Relaxed structures: amorphous B44H35C21 at 2.160 g/cm³

A learned potential made each cell by melting and quenching, and DFT then relaxed it at 0 K.

A cell of the glass, at a fixed density (B58C28H46), relaxed in r2SCAN+rVV10:
132
Lattice="9.1902 0 0 0 9.1902 0 0 0 9.1902" pbc="T T T"
H 6.31 5.794 0.087
H 0.074 7.644 0.113
H 5.857 8.769 0.129
B 2.618 1.138 0.234
C 0.975 1.213 0.257
B 6.077 2.147 0.303
B 7.663 1.455 0.352
B 0.315 3.845 0.465
C 1.074 7.693 0.518
C 8.012 4.28 0.641
B 1.513 5.084 0.621
B 6.251 0.474 0.707
H 7.2 7.186 0.704
B 3.098 4.318 0.84
B 1.336 9.122 0.918
B 4.376 6.937 1.031
B 7.279 3.038 1.141
H 8.01 5.127 1.32
B 0.631 2.28 1.447
C 1.357 6.503 1.42
H 5.444 7.167 1.446
C 3.596 1.529 1.491
H 8.315 8.535 1.507
B 5.123 1.429 1.58
B 1.576 3.64 1.574
B 7.668 0.301 1.653
C 3.865 5.505 1.741
B 2.813 0.191 1.76
B 5.75 3.013 1.811
B 8.293 1.88 1.897
B 4.498 4.123 1.913
B 2.842 6.621 1.96
B 3.077 3.031 2.231
H 7.468 6.729 2.237
C 3.411 8.05 2.265
B 1.305 0.788 2.45
B 6.135 0.249 2.463
H 6.351 5.44 2.516
H 4.426 8.174 2.596
B 7.208 2.784 2.828
B 1.474 2.528 2.905
B 0.763 6.513 2.875
H 5.86 8.359 2.884
B 2.809 1.479 2.991
C 7.051 6.106 3.012
H 8.379 8.011 2.996
H 1.053 5.157 3.109
B 7.465 1.111 3.172
B 5.818 1.796 3.192
H 7.867 5.51 3.413
H 7.647 3.625 3.505
B 3.905 4.199 3.501
H 4.559 6.231 3.465
C 9.168 7.636 3.618
B 1.08 8.783 3.629
B 2.724 8.061 3.744
H 6.134 4.205 3.805
H 7.973 0.683 4.13
B 6.293 6.893 4.084
H 8.934 2.51 4.243
C 0.814 2.504 4.324
B 1.352 5.408 4.325
H 6.731 8.278 4.345
C 5.26 4.036 4.404
C 4.898 6.587 4.433
H 0.55 0.239 4.563
B 5.199 0.799 4.556
C 2.919 1.17 4.564
B 4.958 2.594 4.634
B 2.756 4.517 4.635
H 8.37 4.235 4.691
B 2.25 6.751 4.774
C 3.873 9.176 4.822
B 1.358 1.141 5.019
B 3.809 7.52 4.979
C 8.659 7.486 5.034
B 1.327 3.602 5.249
B 0.165 4.835 5.304
B 5.122 5.274 5.303
C 7.233 7.821 5.261
H 5.997 0.802 5.419
H 7.824 1.533 5.421
C 3.612 2.258 5.425
H 8.76 6.46 5.377
H 7.078 5.157 5.731
H 0.064 8.052 5.733
C 2.831 3.527 5.825
B 7.927 4.376 5.938
H 6.665 7.099 5.861
H 7.042 8.716 5.853
B 2.848 7.126 6.295
H 3.852 1.741 6.358
B 3.742 8.623 6.359
C 7.856 1.683 6.489
C 1.118 0.786 6.55
B 0.243 4.023 6.691
C 5.295 5.448 6.802
H 6.885 1.406 6.908
C 8.078 3.138 6.858
H 1.66 1.619 7.007
H 0.552 6.473 7.009
B 1.998 8.735 6.977
H 5.497 2.632 7.074
H 5.493 6.473 7.092
C 8.908 0.823 7.18
H 4.329 5.235 7.219
H 7.624 6.009 7.151
B 1.484 7.109 7.168
H 5.998 4.772 7.261
H 8.519 9 7.283
B 2.612 3.615 7.387
C 4.641 8.48 7.605
H 8.248 7.538 7.717
H 5.586 8.989 7.69
C 2.842 6.52 7.835
C 7.918 6.556 8.036
B 3.326 0.054 8.056
H 1.711 2.981 8.101
B 8.877 3.033 8.129
B 1.102 4.18 8.142
B 5.162 2.616 8.218
B 3.612 1.948 8.355
B 2.632 5.055 8.409
C 8.988 1.494 8.55
H 5.014 3.905 8.454
H 8.776 6.048 8.451
B 2.119 7.853 8.521
B 3.776 3.62 8.602
H 6.093 7.362 8.584
B 3.953 7.477 8.612
H 7.565 4.609 8.912
C 6.825 6.708 9.002

A cell of the glass, at a fixed density (B59C28H47), relaxed in r2SCAN+rVV10:
134
Lattice="9.2259 0 0 0 9.2259 0 0 0 9.2259" pbc="T T T"
H 5.662 3.264 0.14
H 1.204 4.357 0.056
B 8.528 8.278 0.13
H 5.817 1.196 0.178
C 0.442 0.227 0.283
H 4.074 4.308 0.348
B 3.419 1.788 0.408
B 1.465 3.205 0.397
B 3.933 8.818 0.398
B 5.277 2.281 0.627
H 7.947 5.259 0.559
C 3.45 5.118 0.721
C 7.117 8.688 0.825
H 8.635 3.452 0.917
H 5.62 6.166 0.978
H 8.919 7.378 0.983
B 2.034 4.623 1.164
C 8.983 1.166 1.28
B 0.569 8.287 1.333
B 7.49 0.745 1.537
B 0.242 2.583 1.46
H 3.966 5.587 1.553
H 6.697 8.069 1.618
H 4.974 7.57 1.711
C 4.53 8.56 1.836
H 5.356 0.011 1.933
H 8.259 4.858 1.934
H 2.609 7.325 1.928
C 2.961 1.802 1.962
C 1.165 5.517 2.042
B 1.844 2.999 2.052
H 6.951 6.367 2.094
B 6.302 1.966 2.198
B 4.547 2.333 2.173
B 8.306 3.649 2.188
H 2.55 0.875 2.325
B 1.429 6.979 2.276
B 8.804 0.34 2.651
C 6.959 3.242 2.776
B 0.012 4.899 2.873
H 8.35 7.325 2.91
H 5.269 1.614 3.028
B 4.57 4.008 3.023
B 0.221 8.029 2.977
B 0.468 3.208 3.115
B 1.786 4.441 3.084
C 6.033 4.384 3.095
B 6.467 5.909 3.057
B 3.312 2.759 3.241
B 2.792 7.435 3.244
C 3.881 8.512 3.189
B 7.17 0.653 3.259
H 3.461 6.25 3.345
H 5.383 6.687 3.327
H 3.524 0.236 3.529
B 3.361 4.942 3.643
H 6.48 8.993 3.627
H 1.75 0.712 3.727
C 1.353 7.423 3.853
H 4.659 8.309 3.921
B 7.862 6.712 4.019
B 8.516 1.058 4.209
B 7.308 2.403 4.176
C 8.784 5.524 4.229
C 9.052 2.547 4.389
B 5.998 6.693 4.469
H 7.953 7.863 4.561
C 1.986 1.091 4.722
C 3.041 2.204 4.698
B 5.914 4.389 4.702
H 5.053 0.851 4.761
B 2.163 4.828 4.782
B 0.889 6.08 4.791
H 8.275 4.823 4.879
H 6.038 7.857 4.915
H 8.761 3.282 5.126
H 3.303 7.891 5.168
H 2.407 0.261 5.256
B 0.561 1.447 5.301
C 6.438 3.155 5.341
B 4.356 1.584 5.375
C 5.273 5.635 5.423
B 1.176 7.681 5.426
B 3.721 5.093 5.523
B 2.562 3.391 5.6
B 8.982 0.001 5.687
B 8.605 7.609 5.674
H 6.82 0.308 5.786
B 2.229 6.102 5.984
C 2.639 7.658 5.988
B 6.111 7.151 6.209
B 5.11 2.89 6.335
H 0.149 3.967 6.32
H 3.899 0.843 6.439
H 5.651 5.473 6.435
H 1.656 3.076 6.511
C 3.808 3.841 6.601
C 7.618 6.856 6.585
B 6.626 0.855 6.816
B 6.989 3.155 6.793
B 9.113 1.299 6.872
H 8.881 0.017 7.025
B 4.903 1.4 7.07
C 5.063 7.853 7.05
C 0.039 4.597 7.191
B 7.912 5.418 7.238
B 3.515 7.882 7.194
C 7.719 1.908 7.313
B 2.954 5.124 7.297
B 2.631 3.235 7.398
B 1.24 5.58 7.365
H 1.957 0.206 7.609
H 0.674 1.754 7.697
H 3.941 5.734 7.75
B 5.517 9.192 7.677
C 6.744 4.389 7.77
H 5.697 4.636 7.821
H 6.804 9.181 7.767
H 9.2 3.882 8.021
H 1.256 7.758 7.998
B 8.313 6.964 8.078
C 0.718 6.837 8.18
B 1.387 0.915 8.373
H 7.758 1.957 8.412
B 4.995 7.182 8.429
C 2.304 2.337 8.642
H 6.961 3.875 8.715
C 3.417 7.662 8.741
B 4.648 0.994 8.791
B 7.312 5.647 8.879
B 3.265 6.154 8.858
B 6.985 7.599 9.071
C 5.982 6.4 9.218
H 0.937 6.564 9.216

A cell of the glass, at a fixed density (B59C28H47), relaxed in r2SCAN+rVV10:
134
Lattice="9.2259 0 0 0 9.2259 0 0 0 9.2259" pbc="T T T"
B 2.942 1.502 0.124
H 2.529 2.688 0.13
B 8.602 0.418 0.201
H 1.57 4.906 0.185
H 5.971 1.137 0.262
C 0.054 1.785 0.331
B 8.317 4.26 0.432
B 2.14 5.893 0.467
H 5.748 2.929 0.558
C 6.023 6.384 0.736
B 4.623 6.973 0.916
C 4.424 8.491 0.901
H 3.341 8.649 0.863
B 6.892 3.275 1.03
H 3.95 3.554 1.064
H 6.772 8.758 1.07
B 5.935 4.883 1.164
C 3.557 5.774 1.151
H 8.953 6.556 1.203
B 8.741 2.856 1.296
C 4.397 4.508 1.315
B 0.871 7 1.33
C 7.786 9.013 1.349
H 6.69 6.913 1.45
H 2.142 0.466 1.817
B 3.033 1.392 1.792
H 2.314 2.434 1.772
H 7.674 0.57 2.105
B 0.019 4.184 2.064
B 8.48 7.815 2.105
B 2.269 5.562 2.289
C 0.784 8.094 2.438
B 4.499 8.908 2.357
C 1.514 4.235 2.571
B 6.74 4.342 2.631
B 6.843 2.626 2.655
B 5.073 4.69 2.729
B 3.888 6.272 2.651
B 1.345 0.331 2.784
C 4.186 1.135 2.762
B 2.148 2.843 2.916
C 8.161 4.982 3.008
B 7.718 6.59 3.009
H 5.655 8.58 3.126
B 5.502 1.812 3.177
H 3.342 3.235 3.241
H 5.013 5.898 3.19
B 1.193 6.693 3.203
C 3.619 7.73 3.158
H 7.736 2.224 3.317
H 6.666 6.795 3.496
B 2.12 8.151 3.473
H 7.841 9.074 3.698
B 1.182 1.667 3.837
H 9.143 1.777 3.791
B 5.609 3.451 3.759
B 2.756 6.591 3.848
B 3.937 2.266 3.875
B 1.237 4.792 4.011
B 9.115 5.922 3.981
B 4.666 8.453 3.956
H 6.065 1.093 4.09
C 1.798 0.177 4.436
B 8.775 4.318 4.423
H 3.355 4.499 4.632
B 0.121 2.698 4.844
H 5.571 6.554 4.841
B 8.1 8.698 4.775
H 3.145 6.36 4.913
C 2.338 4.428 5.004
B 3.214 0.637 5.086
B 1.978 2.905 5.092
B 8.834 7.149 5.118
C 6.16 3.571 5.221
C 3.284 2.113 5.333
B 0.567 8.766 5.295
C 4.574 9.1 5.295
B 5.836 0.789 5.489
B 7.678 3.513 5.505
C 6.081 6.381 5.788
H 1.848 6.856 5.807
C 7.11 9.148 5.866
H 2.326 4.889 5.981
B 7.32 7.358 5.971
H 4.533 8.323 6.026
B 5.887 2.33 6.137
H 3.943 2.566 6.061
B 6.114 4.839 6.123
B 8.563 0.609 6.203
C 8.56 2.183 6.179
H 0.638 4.475 6.184
B 0.899 7.359 6.24
H 3.74 6.745 6.417
B 0.64 3.161 6.5
B 8.652 4.687 6.455
H 5.384 6.72 6.544
B 8.709 6.386 6.698
H 3.874 4.799 6.786
H 2.993 8.24 6.856
B 0.706 8.998 6.99
C 3.292 7.282 7.235
H 1.642 0.416 7.283
H 3.944 1.261 7.292
H 2.692 2.894 7.312
B 8.279 3.226 7.311
B 7.217 8.83 7.342
H 5.335 8.158 7.41
H 1.816 5.426 7.491
C 5.706 2.809 7.606
C 1.661 2.987 7.605
C 5.808 4.342 7.574
H 4.645 2.637 7.742
C 4.393 4.814 7.741
B 2.066 6.541 7.727
B 7.99 7.257 7.93
B 0.432 7.468 7.913
H 4.005 7.44 8.025
H 1.626 3.949 8.129
H 4.387 5.806 8.135
C 8.698 8.81 8.057
H 3.242 9.212 8.091
C 6.012 8.502 8.178
C 3.854 0.856 8.28
H 6.433 4.777 8.342
H 3.829 4.183 8.416
B 1.375 2.092 8.817
B 6.628 7.202 8.815
B 6.348 2.178 8.89
B 8.004 2.601 8.902
B 5.038 0.156 8.978
H 1.862 0.922 9.038
H 8.215 5.298 9.125
C 1.521 7.255 9.097
H 2.12 8.156 9.166

A cell of the glass, at a fixed density (B58C28H46), relaxed in r2SCAN+rVV10:
132
Lattice="9.1902 0 0 0 9.1902 0 0 0 9.1902" pbc="T T T"
B 8.962 0.459 0.142
H 6.121 1.107 0.061
H 3.558 1.403 0.101
C 6.431 0.062 0.154
B 2.572 8.183 0.181
H 0.021 2.811 0.258
B 6.753 4.775 0.258
H 3.661 3.152 0.369
B 8.729 7.865 0.428
B 2.727 6.402 0.474
H 3.656 5.638 0.715
H 5.62 8.803 0.712
H 4.854 4.375 0.768
C 7.754 9.17 0.835
B 0.758 4.871 0.86
B 6.319 6.339 0.915
H 0.697 0.823 1.006
H 2.089 2.222 1.044
B 8.216 5.008 0.975
B 1.076 8.728 1.026
H 4.798 7.536 1.217
C 5.676 4.807 1.327
B 3.651 7.579 1.317
H 6.773 1.874 1.445
C 1.452 6.104 1.463
H 4.474 1.68 1.633
B 0.439 7.281 1.738
B 2.658 8.894 1.73
B 8.035 6.587 1.805
H 7.793 0.069 1.913
H 3.067 0.772 1.856
H 8.399 2.297 1.942
B 7.062 4.01 1.9
C 1.926 2.662 2.019
C 7.344 2.505 2.103
B 0.993 3.81 2.108
B 2.92 6.03 2.241
C 6.653 7.108 2.225
H 6.557 8.16 2.161
C 4.458 2.328 2.5
H 5.4 2.825 2.468
B 3.288 3.334 2.512
H 5.005 9.029 2.484
H 1.744 1.84 2.707
B 8.195 4.986 2.805
B 5.179 5.051 2.805
B 1.358 8.395 2.814
C 3.601 4.805 2.947
B 2.961 7.659 2.895
B 1.415 6.682 2.998
H 7.122 2.209 3.125
H 6.394 0.613 3.194
C 5.382 0.297 3.388
H 0.039 0.846 3.441
C 0.291 4.209 3.363
B 5.94 6.438 3.424
H 5.693 4.044 3.551
H 8.192 7.893 3.596
C 4.46 1.431 3.71
B 6.714 4.851 3.733
H 3.468 0.964 3.774
H 3.566 7.976 3.838
B 0.332 5.597 3.991
H 8.746 2.324 4.059
H 5.413 8.709 4.134
B 0.777 0.254 4.152
H 1.243 2.629 4.214
C 0.267 3.079 4.336
H 7.425 1.049 4.549
B 3.813 5.158 4.462
B 0.977 7.645 4.464
C 8.608 8.001 4.592
B 4.817 6.489 4.791
B 6.537 6.551 4.922
H 8.345 9.032 4.857
B 4.581 2.233 5.072
H 1.741 4.619 5.114
C 7.057 4.527 5.265
B 8.271 5.622 5.278
B 1.704 0.921 5.497
B 4.229 3.862 5.522
B 5.569 5.18 5.623
B 3.261 6.508 5.59
C 7.829 7.099 5.582
C 2.055 7.547 5.636
B 7.319 1.311 5.683
H 5.701 8.697 5.724
B 3.121 2.214 5.837
B 2.8 4.864 5.778
B 0.159 3.273 5.928
B 0.734 4.922 5.9
B 7.313 3.054 5.99
B 5.863 2.037 6.225
C 2.422 8.892 6.214
H 1.404 7.118 6.39
B 6.178 0.418 6.534
B 4.315 1.43 6.646
B 1.614 2.269 6.597
H 0.719 5.815 6.645
B 4.73 6.608 6.573
B 5.064 8.267 6.876
C 3.795 9.18 6.896
C 7.809 0.186 6.975
C 3.618 4.112 6.952
B 7.888 7.782 7.044
B 1.257 0.682 7.225
B 4.998 4.92 7.209
B 3.357 5.677 7.224
B 0.882 3.727 7.33
B 8.39 3.276 7.4
B 3.189 2.713 7.465
C 6.804 3.171 7.547
H 7.03 5.237 7.494
H 6.723 7.492 7.661
C 8.961 0.762 7.806
H 8.782 1.877 7.836
H 0.624 7.581 7.834
H 1.517 6.476 7.947
B 6.498 8.722 7.886
B 2.677 8.959 7.932
C 6.336 4.533 7.98
H 2.067 0.918 8.178
H 8.822 6.169 8.196
C 8.836 7.254 8.173
H 6.67 2.366 8.266
C 2.256 5.796 8.296
C 1.54 4.468 8.616
H 4.923 2.326 8.765
C 3.839 2.351 8.841
B 9.109 3.891 8.934
H 2.247 3.773 9.028
H 6.093 6.82 9.059

A cell of the glass, at a fixed density (B59C28H47), relaxed in r2SCAN+rVV10:
134
Lattice="9.2259 0 0 0 9.2259 0 0 0 9.2259" pbc="T T T"
H 1.471 6.041 0.017
C 1.31 2.504 0.332
B 8.044 4.139 0.351
B 0.456 7.415 0.373
H 0.448 3.168 0.516
B 7.054 1.554 0.732
H 6.061 5.49 0.791
B 5.323 0.868 0.876
B 5.765 2.821 0.929
B 2.313 4.557 0.871
C 6.283 6.543 0.851
H 7.347 6.666 0.901
C 4.35 2.061 0.963
H 8.774 6.974 0.983
B 2.184 8.121 1.041
H 4.635 7.946 1.144
H 4.384 4.486 1.207
H 1.226 4.745 1.299
B 0.637 8.741 1.375
H 7.277 8.674 1.6
H 8.275 1.959 1.663
B 1.925 2.091 1.827
C 3.506 4.71 1.804
C 7.754 4.196 1.915
B 5.453 7.199 1.949
B 6.607 0.35 2.012
B 4.886 8.864 1.967
B 1.942 0.348 2.079
C 6.29 3.691 2.112
H 0.77 6.198 2.117
C 3.562 2.232 2.203
B 8.691 3.013 2.233
H 5.707 4.57 2.335
B 3.726 6.109 2.305
C 2.629 7.177 2.372
H 7.944 6.342 2.474
C 0.474 9.143 2.834
H 3.84 1.467 2.923
B 3.477 3.567 2.888
C 7.982 5.338 2.868
B 3.34 8.703 2.889
C 0.761 2.855 3.027
H 6.178 3.065 2.994
C 1.314 6.606 2.95
B 0.934 1.351 3.18
H 8.003 1.279 3.32
H 8.926 5.219 3.342
B 4.974 6.451 3.339
B 5.081 8.116 3.423
C 7.095 0.721 3.483
H 7.232 5.319 3.646
B 0.53 7.758 3.735
B 3.606 7.238 3.78
B 1.785 9.193 3.809
B 1.574 3.854 3.884
C 1.659 5.493 3.938
H 7.466 8.993 3.858
H 7.553 3.146 4.015
H 2.731 5.387 3.971
H 5.527 5.653 3.982
H 1.707 1.185 4.244
H 8.674 7.558 4.179
H 5.382 1.733 4.335
H 5.6 8.573 4.333
C 3.012 3.446 4.425
C 6.397 1.449 4.643
H 3.001 2.374 4.57
H 5.964 4.408 4.819
B 3.131 8.808 4.83
H 8.919 0.875 4.887
C 7.143 2.713 4.928
H 9.059 6.002 5.053
H 4.136 1.491 5.243
H 8.056 4.883 5.161
B 0.698 5.228 5.211
C 3.054 7.305 5.231
B 1.593 8.102 5.174
B 1.823 6.423 5.355
H 8.055 2.467 5.451
H 6.625 8.789 5.519
C 6.436 3.833 5.623
H 6.314 6.745 5.672
C 3.716 0.641 5.776
B 3.374 4.082 5.827
C 6.349 0.553 5.898
H 7.987 7.458 5.911
B 8.97 0.576 6.005
H 1.644 1.734 6.018
C 7.566 4.69 6.094
B 5.008 0.046 6.394
C 0.695 4.208 6.356
B 4.344 5.306 6.503
H 7.282 5.659 6.456
B 3.853 6.94 6.519
B 0.899 8.656 6.515
B 5.575 6.7 6.578
B 8.437 8.263 6.625
B 2.737 1.327 6.725
B 5.356 3.829 6.718
B 1.381 5.612 6.821
B 7.543 0.545 6.936
B 1.047 1.12 6.901
C 8.625 4.229 7.043
B 2.053 3.977 7.073
C 4.939 7.976 7.171
B 8.74 1.772 7.301
H 8.315 3.019 7.259
H 5.222 1.661 7.379
B 3.197 2.728 7.4
C 4.768 2.622 7.55
B 5.233 5.142 7.842
H 6.061 6.109 7.783
B 0.275 7.848 7.89
B 3.619 5.953 8.014
B 3.802 7.689 8.116
B 1.564 9.147 8.064
B 7.847 8.597 8.175
B 2.2 5.227 8.35
B 0.552 6.102 8.299
B 5.657 3.64 8.437
C 8.614 4.991 8.406
H 7.691 5.593 8.356
B 8.01 1.037 8.632
B 0.641 1.424 8.624
B 2.333 3.47 8.723
H 7.045 7.975 8.705
B 4.03 2.895 8.947
H 4.226 6.629 8.883
C 2.835 8.625 8.885
H 5.586 0.46 9.004
H 3.404 0.298 9.143
B 7.046 2.924 9.056
B 0.022 9.122 9.113
H 5.973 7.007 9.156

A cell of the glass, at a fixed density (B59C28H47), relaxed in r2SCAN+rVV10:
134
Lattice="9.2259 0 0 0 9.2259 0 0 0 9.2259" pbc="T T T"
H 6.692 3.227 0.018
B 3.011 1.55 0.088
H 6.324 6.336 0.11
H 8.247 5.325 0.24
H 2.403 5.613 0.213
H 8.931 8.023 0.244
H 0.217 2.633 0.347
H 2.656 2.81 0.272
H 5.273 4.541 0.329
H 3.538 8.282 0.28
C 0.515 0.633 0.559
C 8.879 1.761 0.682
C 5.783 0.49 0.998
H 4.49 2.908 0.955
B 0.933 4.426 0.975
H 4.146 6.199 1.002
C 8.744 4.999 1.146
B 1.563 7.681 1.08
B 6.294 8.276 1.095
C 0.192 8.508 1.118
B 6.663 3.088 1.181
C 3.232 1.074 1.567
B 4.394 0.091 1.781
B 7.926 2.187 1.805
H 5.926 5.362 1.83
H 8.871 5.874 1.78
C 6.322 1.582 1.914
B 5.173 2.882 1.887
B 7.907 3.953 1.94
H 7.249 6.608 1.943
H 2.288 0.768 2.001
H 2.473 3.215 1.956
B 3.573 6.143 2.02
C 2.107 6.779 2.133
H 3.57 1.92 2.169
C 1.577 3.775 2.182
B 6.197 4.333 2.331
C 7.055 7.604 2.343
B 8.427 8.369 2.407
B 2.226 5.157 2.632
B 4.194 8.171 2.974
H 0.098 0.814 3.148
C 8.541 2.988 3.055
B 3.782 5.037 3.23
B 2.348 7.961 3.24
H 1.767 9.045 3.205
C 0.807 3.06 3.277
B 4.744 3.69 3.268
H 1.215 2.054 3.371
B 6.282 1.228 3.463
B 1.319 6.394 3.458
H 0.163 6.587 3.543
B 7.775 4.372 3.622
B 4.497 6.571 3.565
H 2.874 1.622 3.707
B 6.208 7.347 3.68
C 8.864 9.177 3.661
H 8.452 5.302 3.817
B 7.518 2.297 4.051
B 6.137 4.467 4.069
H 1.016 3.52 4.246
B 4.545 0.209 4.263
B 5.827 2.756 4.322
B 2.412 5.404 4.31
B 7.678 0.648 4.44
B 3.612 7.885 4.397
B 0.946 8.872 4.428
C 3.564 1.457 4.527
B 6.222 9.001 4.616
C 4.424 2.656 4.728
B 5.683 5.94 4.665
B 2.126 7.203 4.711
B 7.074 3.593 5.082
H 7.974 7.251 5.112
B 6.799 7.169 5.264
H 0.129 5.06 5.371
C 1.303 0.374 5.736
B 7.77 2.074 5.665
H 0.535 2.767 5.668
B 2.865 4.727 5.745
B 2.703 1.163 5.823
B 4.155 3.572 5.94
B 4.593 5.203 5.922
B 5.272 0.04 5.981
B 1.452 7.966 5.953
B 7.05 0.438 6.089
B 3.212 7.442 6.057
H 4.93 1.235 6.217
H 0.334 7.504 6.33
H 6.764 1.693 6.425
H 2.123 2.266 6.411
C 9.064 2.463 6.443
C 0.114 5.158 6.448
B 6.203 6.077 6.435
B 0.081 0.948 6.613
H 1.836 4.184 6.605
B 6.913 4.201 6.606
C 3.354 6.008 6.634
B 2.711 3.294 6.808
C 4.368 8.341 6.894
B 2.62 8.925 6.855
B 3.999 0.692 7.02
B 5.369 4.134 7.138
B 7.846 5.445 7.056
B 0.328 6.435 7.088
C 8.151 0.025 7.162
B 8.745 3.852 7.223
H 8.289 8.176 7.172
H 2.66 5.797 7.443
B 4.716 5.774 7.506
B 4.175 3.013 7.711
B 5.316 7.368 7.743
H 0.951 8.361 8.011
H 7.779 0.285 8.146
H 1.171 1.644 8.14
H 7.723 5.955 8.109
H 5.882 0.179 8.163
H 1.257 5.124 8.228
H 0.447 6.769 8.204
C 1.908 8.821 8.199
C 4.24 1.535 8.29
H 8.905 3.826 8.383
H 6.346 1.753 8.607
B 2.895 3.686 8.605
B 4.613 4.408 8.621
H 4.286 5.696 8.711
H 2.797 6.986 8.705
H 7.219 7.638 8.687
C 1.558 0.882 8.833
C 5.585 0.997 8.799
H 8.222 1.62 9.034
C 1.872 4.771 9.027
C 6.204 7.385 9.043
C 2.56 7.932 9.169
